Relaxed surfaces of Sb7Li3Zn3Sc4Ni4 (Imm2)

Miller indices refer to the conventional cell with roughly a = 30.6 Å, b = 4.3 Å, c = 6.1 Å. A slab's termination, or an adsorbate's site, needn't be the most stable one. Unless it was free, the lattice is the bulk crystal's, which may come from another functional.

A (100) slab (6 Li, 8 Ni, 14 Sb, 8 Sc and 6 Zn atoms), relaxed in r2SCAN with the first 24 atoms held:
42
Lattice="6.1237 0 0 0 8.6597 0 0 0 30.1986" pbc="T T F"
Ni 1.545 0 11.847
Sc 0.005 2.165 11.837
Ni 1.545 4.33 11.847
Sc 0.005 6.495 11.837
Sb 3.059 2.165 11.864
Sb 3.059 6.495 11.864
Sc 3.066 0 14.003
Sb 6.121 0 13.976
Ni 4.607 2.165 13.993
Sc 3.066 4.33 14.003
Sb 6.121 4.33 13.976
Ni 4.607 6.495 13.993
Ni 1.505 0 16.087
Sc 0.032 2.165 16.091
Sb 3.042 2.165 16.132
Ni 1.505 4.33 16.087
Sc 0.032 6.495 16.091
Sb 3.042 6.495 16.132
Li 2.985 0 18.181
Li 2.985 4.33 18.181
Sb 0.08 0 18.297
Sb 0.08 4.33 18.297
Zn 4.565 2.165 18.39
Zn 4.565 6.495 18.39
Zn 2.983 0 6.788
Sb 3.298 2.357 7.486
Sb 3.298 6.303 7.486
Li 0.389 2.206 7.898
Li 0.389 6.454 7.898
Sc 2.979 0 9.637
Sc 2.934 4.33 9.577
Sb 6.055 0 9.749
Ni 4.578 2.161 9.748
Ni 4.578 6.499 9.748
Sb 6.031 4.33 9.786
Li 0.407 1.966 20.337
Li 0.408 6.694 20.337
Sb 3.378 2.439 20.79
Zn 1.493 4.33 20.778
Sb 3.379 6.221 20.79
Zn 2.749 0 20.972
Zn 5.323 4.33 21.546
